Relaxed structures: I-42m NiSi3P4(102) on F-43m ZnS(110)

1 cell of NiSi3P4(102) on 4 of ZnS(110), with [010] along [001]; the film is strained by +4.2% and +4.0% in the plane and −2.2% along its normal. The learned potential PET-MAD placed the film on the substrate, for up to three pairs of terminations. DFT then relaxed up to 6 Å on each side of the interface, with the rest of the substrate held and the rest of the film rigid, and the same atoms of each slab alone.

The strained slab of I-42m NiSi3P4(102) alone (13 Ni, 52 P and 39 Si atoms), relaxed in r2SCAN+rVV10:
104
Lattice="0 5.3705 0 -15.19 0 0 0 0 35.84" pbc="T T F"
P -0.001 3.744 6.548
P -3.733 3.755 7.127
P -7.709 3.614 7.209
P -11.458 3.791 7.242
Si -1.686 3.052 7.817
Si -13.566 3.048 7.861
Ni -5.689 3.019 7.909
Si -9.562 2.875 8.292
Ni 0 4.657 8.74
P -5.672 1.088 8.859
Si -7.449 4.995 8.894
Si -3.812 5.066 8.887
P -13.523 1.022 8.962
P -1.737 0.994 8.95
Si -11.496 5.183 8.996
P -9.485 0.866 9.153
Ni -9.542 2.537 10.638
Si -1.91 2.41 10.737
Si -5.67 2.499 10.695
P -0.053 3.767 10.732
Si -13.368 2.432 10.777
P -11.406 3.746 10.803
P -7.655 3.758 10.788
P -3.754 3.858 10.869
P -9.527 1.148 12.48
P -5.619 1.077 12.581
P -1.993 1.074 12.551
Si -11.417 5.182 12.567
Si -7.608 5.182 12.57
Ni -3.808 5.217 12.572
Si -0.013 5.176 12.556
P -13.302 1.167 12.652
Si -9.502 2.491 14.342
P -11.481 3.759 14.336
P -3.825 3.833 14.265
Ni -13.296 2.532 14.357
Si -5.716 2.497 14.352
Si -1.907 2.497 14.355
P -15.108 3.762 14.367
P -7.6 3.852 14.437
P -13.314 1.148 16.051
P -5.78 1.074 16.122
Si -11.396 5.182 16.14
Ni -7.595 5.217 16.143
Si -3.8 5.176 16.127
Si -0.014 5.182 16.137
P -9.406 1.077 16.152
P -1.899 1.167 16.223
P -7.612 3.833 17.836
Si -13.289 2.491 17.912
Si -9.503 2.497 17.923
Si -5.694 2.497 17.926
Ni -1.893 2.532 17.928
P -3.705 3.762 17.938
P -0.078 3.759 17.907
P -11.387 3.852 18.008
P -1.911 1.148 19.621
P -13.193 1.077 19.723
P -9.567 1.074 19.692
Si -15.183 5.182 19.711
Ni -11.382 5.217 19.713
Si -7.587 5.176 19.698
Si -3.801 5.182 19.708
P -5.686 1.167 19.793
P -11.399 3.833 21.407
Si -13.29 2.497 21.494
Si -9.481 2.497 21.497
Ni -5.68 2.532 21.499
Si -1.886 2.491 21.483
P -7.492 3.762 21.508
P -3.865 3.759 21.478
P -15.175 3.852 21.579
P -5.698 1.148 23.192
P -13.354 1.074 23.263
P -1.79 1.077 23.294
Ni -15.169 5.217 23.284
Si -11.374 5.176 23.269
Si -7.588 5.182 23.279
Si -3.78 5.182 23.282
P -9.473 1.167 23.364
P -7.56 3.745 25.037
P -11.355 3.757 25.037
P -0.038 3.841 24.972
Si -5.625 2.412 25.064
Si -1.886 2.413 25.109
Si -13.319 2.494 25.13
P -3.755 3.754 25.08
Ni -9.443 2.551 25.203
P -9.495 0.865 26.694
Si -7.483 5.186 26.84
P -5.475 1.015 26.874
P -2.059 1.002 26.901
Si -11.496 5.023 26.926
Si -0.022 5.107 26.938
P -13.312 1.108 26.966
Ni -3.808 4.664 27.077
Si -9.422 2.909 27.519
Ni -13.309 2.992 27.994
Si -5.422 3.038 27.968
Si -2.118 3.055 28.03
P -11.267 3.62 28.6
P -7.521 3.787 28.584
P -0.096 3.781 28.68
P -3.806 3.686 29.298
